Relaxed surfaces of N9Ti8In2 (R-3m)

Miller indices refer to the conventional cell with roughly a = 3.0 Å, c = 80.1 Å. A slab's termination, or an adsorbate's site, needn't be the most stable one. Unless it was free, the lattice is the bulk crystal's, which may come from another functional.

A (0001) slab (2 In, 9 N and 8 Ti atoms), relaxed in r2SCAN:
19
Lattice="3.0157 0 0 -1.5079 2.6117 0 0 0 38.2476" pbc="T T F"
In 0 0 7.366
N 0 0 9.568
Ti 0 1.741 10.536
N 1.508 0.871 11.837
Ti 0 0 13.068
N 0 1.741 14.266
Ti 1.508 0.871 15.462
N 0 0 16.693
Ti 0 1.741 17.921
N 1.508 0.871 19.124
Ti 0 0 20.327
N 0 1.741 21.554
Ti 1.508 0.871 22.786
N 0 0 23.982
Ti 0 1.741 25.18
N 1.508 0.871 26.41
Ti 0 0 27.712
N 0 1.741 28.679
In 0 1.741 30.882

A (1 0 -1 10) slab (10 In, 45 N and 40 Ti atoms), relaxed in r2SCAN with the first 63 atoms held:
95
Lattice="3.0157 0 0 0 28.0419 0 0 0 31.9405" pbc="T T F"
N 1.508 19.911 11.685
N 0 27.648 11.906
Ti 0 21.321 12.141
N 0 15.178 12.315
Ti 1.508 1.045 12.352
N 1.508 22.76 12.587
N 0 2.455 12.807
Ti 1.508 16.355 12.847
In 0 13.066 13.005
Ti 0 24.192 13.035
Ti 1.508 3.868 13.262
N 0 17.876 13.266
N 1.508 25.609 13.488
N 0 5.301 13.709
Ti 1.508 19.309 13.713
Ti 0 27.027 13.941
In 0 10.111 13.97
Ti 1.508 6.822 14.128
N 0 20.722 14.168
N 1.508 0.417 14.389
Ti 1.508 22.132 14.623
N 0 7.999 14.66
Ti 0 1.856 14.835
N 1.508 15.989 14.798
N 0 23.571 15.069
N 1.508 3.266 15.29
Ti 0 17.166 15.329
In 1.508 13.877 15.488
Ti 1.508 25.003 15.517
Ti 0 4.678 15.744
N 1.508 18.687 15.748
N 0 26.42 15.97
N 1.508 6.112 16.192
Ti 0 20.12 16.196
Ti 1.508 27.837 16.423
In 1.508 10.922 16.453
Ti 0 7.633 16.611
N 1.508 21.533 16.651
N 0 1.228 16.871
N 1.508 8.81 17.142
Ti 0 22.943 17.106
Ti 1.508 2.666 17.317
N 0 16.799 17.281
N 1.508 24.381 17.552
N 0 4.077 17.772
Ti 1.508 17.977 17.812
In 0 14.688 17.97
Ti 0 25.814 18
Ti 1.508 5.489 18.227
N 0 19.498 18.231
N 1.508 27.231 18.453
N 0 6.923 18.675
Ti 1.508 20.931 18.679
Ti 0 0.606 18.906
In 0 11.733 18.935
Ti 1.508 8.444 19.094
N 0 22.343 19.133
N 1.508 2.039 19.354
N 0 9.621 19.625
Ti 1.508 23.754 19.589
Ti 0 3.477 19.8
N 0 25.192 20.035
N 1.508 4.888 20.255
N 0 14.052 7.113
In 0 11.894 7.206
Ti 1.508 14.95 7.821
N 0 16.515 8.36
Ti 1.508 17.768 8.919
N 0 19.215 9.213
N 1.508 14.454 9.717
Ti 1.508 20.568 9.806
N 0 22.025 10.086
In 1.508 12.26 10.241
Ti 0 15.556 10.357
Ti 1.508 23.379 10.69
N 1.508 17.1 10.772
N 0 24.837 10.971
Ti 0 18.542 11.282
Ti 1.508 26.193 11.592
Ti 1.508 26.647 20.349
Ti 0 6.256 20.658
N 0 28.004 20.97
N 1.508 7.699 21.169
Ti 1.508 1.42 21.25
Ti 0 9.242 21.583
In 1.508 12.539 21.699
N 0 2.773 21.854
Ti 1.508 4.231 22.135
N 1.508 10.345 22.223
N 0 5.583 22.728
Ti 1.508 7.03 23.021
N 0 8.284 23.58
Ti 1.508 9.849 24.12
In 0 12.904 24.735
N 0 10.746 24.828
